Relaxed surfaces of NbSe2 (P-62c)

Miller indices refer to the conventional cell with roughly a = 12.5 Å, c = 13.4 Å. A slab's termination, or an adsorbate's site, needn't be the most stable one. Unless it was free, the lattice is the bulk crystal's, which may come from another functional.

A (0001) slab (26 Nb and 52 Se atoms, net moment 23.9 μB), relaxed in r2SCAN+rVV10:
78
Lattice="12.5156 0 0 -6.2578 10.8388 0 0 0 24.8497" pbc="T T F"
Se 7.22 0.28 7.394
Se 3.85 1.111 7.392
Se 0.479 1.944 7.395
Se 9.628 2.778 7.392
Se 6.258 3.613 7.394
Se 2.89 4.446 7.394
Se -0.48 5.284 7.394
Se 8.663 6.113 7.394
Se 5.295 6.949 7.392
Se 1.922 7.781 7.394
Se -1.442 8.613 7.394
Se -4.814 9.452 7.395
Se 4.334 10.282 7.395
Nb 0 0 9.073
Nb 9.15 0.834 9.067
Nb 5.772 1.671 9.068
Nb 2.405 2.497 9.067
Nb -0.964 3.339 9.065
Nb 8.183 4.163 9.068
Nb 4.819 5.005 9.068
Nb 1.445 5.836 9.07
Nb -1.926 6.67 9.07
Nb 7.218 7.508 9.067
Nb 3.848 8.335 9.065
Nb 0.481 9.172 9.07
Nb -2.884 10.004 9.065
Se 7.221 0.289 10.723
Se 3.846 1.106 10.738
Se 0.472 1.953 10.734
Se 9.635 2.778 10.738
Se 6.258 3.613 10.743
Se 2.898 4.441 10.723
Se -0.48 5.284 10.739
Se 8.655 6.109 10.723
Se 5.293 6.955 10.738
Se 1.921 7.782 10.739
Se -1.442 8.612 10.739
Se -4.803 9.454 10.734
Se 4.331 10.271 10.734
Se 10.589 0.568 14.115
Se 1.455 1.385 14.115
Se 4.816 2.227 14.11
Se 8.179 3.057 14.11
Se -0.965 3.884 14.111
Se 2.397 4.73 14.127
Se 5.778 5.555 14.11
Se -3.36 6.398 14.127
Se 0 7.226 14.107
Se 3.377 8.061 14.111
Se 6.729 8.886 14.115
Se -2.412 9.733 14.111
Se 0.963 10.55 14.127
Nb 0 0 15.777
Nb 3.374 0.835 15.785
Nb 6.739 1.667 15.78
Nb 10.105 2.504 15.785
Nb 0.96 3.331 15.783
Nb 4.332 4.169 15.78
Nb 7.703 5.003 15.78
Nb -1.439 5.834 15.782
Nb 1.925 6.676 15.782
Nb 5.294 7.499 15.785
Nb -3.853 8.342 15.783
Nb -0.486 9.168 15.782
Nb 2.893 10.005 15.783
Se 10.592 0.557 17.455
Se 1.444 1.387 17.455
Se 4.816 2.226 17.456
Se 8.18 3.058 17.456
Se -0.962 3.89 17.458
Se 2.405 4.726 17.456
Se 5.777 5.555 17.456
Se -3.368 6.393 17.456
Se 0 7.226 17.456
Se 3.37 8.061 17.458
Se 6.737 8.895 17.455
Se -2.408 9.727 17.458
Se 0.963 10.559 17.456
